Relaxed surfaces of TiO2 (I41/amd)

Miller indices refer to the conventional cell with roughly a = 3.8 Å, c = 9.5 Å. A slab's termination, or an adsorbate's site, needn't be the most stable one. Unless it was free, the lattice is the bulk crystal's, which may come from another functional.

A (101) slab (16 O and 8 Ti atoms), relaxed in r2SCAN+rVV10:
24
Lattice="3.7755 0 0 -1.8877 5.1252 0 0 0 27.5683" pbc="T T F"
O 1.887 2.22 7.383
O 0 4.324 8.04
Ti 1.888 3.815 8.262
O 0 0.654 8.789
Ti 1.887 1.04 8.791
O 1.888 2.865 9.761
O 1.887 0.612 10.834
Ti 1.888 2.36 11.707
O 0 2.762 11.765
O 1.888 4.258 12.312
Ti 0 4.642 12.371
O 1.888 1.297 13.23
O 0 4.215 14.338
Ti 1.888 0.87 15.197
O 0 1.254 15.257
O 1.888 2.751 15.803
Ti 0 3.152 15.862
O 0 4.9 16.735
O 0 2.647 17.807
Ti 0 4.473 18.778
O 1.888 4.858 18.78
Ti 0 1.697 19.307
O 1.888 1.188 19.528
O 0 3.292 20.186

A (100) slab (24 O and 12 Ti atoms), relaxed in r2SCAN+rVV10:
36
Lattice="3.7755 0 0 0 9.5297 0 0 0 24.1387" pbc="T T F"
O 1.888 0.369 7.161
O 0 2.013 7.161
O 1.888 4.216 7.331
O 0 7.696 7.331
Ti 1.888 2.405 7.499
Ti 0 9.507 7.499
Ti 1.888 4.759 9.085
Ti 0 7.153 9.085
O 0 5.171 9.164
O 1.888 6.741 9.164
O 1.888 2.67 9.265
O 0 9.242 9.265
O 1.888 4.331 11.076
O 0 7.581 11.076
Ti 0 0.007 11.242
O 1.888 0.395 11.198
O 0 1.987 11.198
Ti 1.888 2.375 11.242
Ti 1.888 4.772 12.897
O 0 5.16 12.941
O 1.888 6.752 12.941
Ti 0 7.14 12.897
O 1.888 2.816 13.063
O 0 9.096 13.063
O 1.888 4.477 14.874
O 0 7.435 14.874
O 1.888 0.406 14.975
O 0 1.976 14.975
Ti 1.888 2.388 15.053
Ti 0 9.524 15.053
Ti 1.888 4.742 16.64
Ti 0 7.17 16.64
O 1.888 2.931 16.808
O 0 8.981 16.808
O 0 5.134 16.978
O 1.888 6.778 16.978

A (101) slab (24 O and 12 Ti atoms), relaxed in r2SCAN+rVV10 with the first 12 atoms held:
36
Lattice="3.7755 0 0 -1.8877 5.1252 0 0 0 34.5884" pbc="T T F"
O 0 4.235 14.37
Ti 1.888 0.953 15.1
O 0 1.325 15.248
O 1.888 2.797 15.831
Ti 0 3.168 15.978
O 0 5.012 16.708
O 0 2.845 17.88
Ti 0 4.688 18.61
O 1.888 5.059 18.758
O 1.888 1.406 19.341
Ti 0 1.778 19.488
O 0 3.621 20.218
O 1.887 2.137 7.373
O 0 4.256 8.013
Ti 1.888 3.741 8.223
O 0 0.579 8.782
Ti 1.888 0.958 8.799
O 1.888 2.813 9.738
O 1.888 0.567 10.835
Ti 1.888 2.32 11.65
O 0 2.728 11.75
O 1.888 4.217 12.315
Ti 0 4.576 12.427
O 1.888 1.29 13.208
O 0 1.441 21.38
Ti 0 3.28 22.161
O 1.888 3.639 22.273
O 1.888 0.003 22.839
Ti 0 0.411 22.938
O 0 2.164 23.753
O 1.888 5.043 24.85
Ti 0 1.773 25.789
O 1.888 2.152 25.807
Ti 1.888 4.115 26.365
O 0 3.6 26.575
O 0 0.593 27.216
